Relaxed point defects in Ba3MgNb2O9 (P-3m1)

Each is one defect in a periodic cell, named by the atoms that it adds and removes. Nearby atoms may have rearranged, and its site needn't be the most stable one. Unless it was free, the lattice is the bulk crystal's, which may come from another functional.

One Nb vacancy (Ba18Mg6Nb11O54, net moment 1 μB), relaxed in r2SCAN:
89
Lattice="-8.6778 -5.0101 0 8.6778 -5.0101 0 0 0 14.1998" pbc="T T T"
O -4.347 -7.491 0.024
O 5.772 -5.001 0.009
O -1.484 -2.532 0.024
O 1.42 -2.52 0.009
Nb -2.888 -8.332 1.237
Nb 2.837 -8.332 1.219
Nb -0.026 -3.375 1.237
Ba -0.01 -6.689 2.151
O -1.479 -9.148 2.291
O 1.44 -9.145 2.282
O 2.843 -6.716 2.282
O 1.385 -4.187 2.291
O -4.434 -4.134 2.261
O 4.389 -4.132 2.284
O -0.025 -1.756 2.284
O -2.841 -6.725 2.352
Ba 5.76 -6.674 2.356
O -1.394 -4.218 2.353
Ba 2.862 -1.673 2.356
Mg 2.969 -4.955 3.42
Mg -3.062 -4.927 3.409
Mg -0.022 -0.115 3.42
O -0.042 -7.964 4.676
O 1.082 -6.022 4.677
O 4.295 -5.916 4.74
O -7.204 -5.793 4.74
O 7.155 -5.799 4.747
O 2.802 -3.318 4.747
O -4.325 -5.912 4.76
Ba -5.787 -3.353 4.765
Ba 5.708 -3.387 4.77
O -2.84 -3.34 4.76
Ba -0.01 -3.271 4.77
O -0.02 -6.681 5.103
Nb 5.759 -6.684 5.856
Nb 2.871 -1.666 5.856
Ba -0.031 -9.925 7.085
O -1.741 -7.604 7.053
O 1.634 -7.638 7.08
O -5.733 -5.06 7.064
Ba 2.782 -5.052 7.085
O 5.66 -5.056 7.056
Ba -2.878 -5.032 7.134
O -0.082 -4.731 7.053
O 4.195 -2.552 7.074
O -4.282 -2.546 7.064
O -1.49 -2.378 7.074
O 1.411 -2.395 7.056
Nb 2.862 -8.347 8.346
Nb -0.034 -3.327 8.339
Nb 5.744 -3.339 8.339
Ba -0.039 -6.672 9.184
O -2.954 -6.745 9.414
O 2.888 -6.742 9.412
Ba 5.754 -6.672 9.432
O -7.192 -4.162 9.412
O -4.354 -4.181 9.393
O 4.293 -4.179 9.392
O 7.137 -4.154 9.393
O -1.433 -4.111 9.414
O 1.369 -4.125 9.394
Ba 2.858 -1.668 9.432
O -0.032 -1.649 9.392
Mg -2.925 -5.006 10.604
Mg 2.864 -5.005 10.597
Mg 8.647 -5.009 10.597
Ba 2.875 -8.355 11.768
O -0.032 -8.305 11.838
O -1.439 -5.864 11.838
O 1.379 -5.862 11.838
Ba -0.03 -3.323 11.77
Ba 5.743 -3.344 11.77
O -4.408 -5.869 11.9
O 4.358 -5.865 11.896
O 7.166 -5.872 11.904
O -2.919 -3.29 11.9
O 2.871 -3.291 11.904
O 1.46 -0.863 11.896
Nb -0.03 -6.677 12.811
Nb 5.753 -6.679 12.915
Nb 2.863 -1.664 12.915
Ba -2.926 -5.005 14.144
Ba 2.876 -4.999 14.145
Ba 8.648 -5.023 14.145
O -1.475 -7.509 14.159
O 1.416 -7.512 14.152
O 4.3 -7.504 14.191
O -5.826 -5.004 14.191
O -0.032 -5.01 14.159
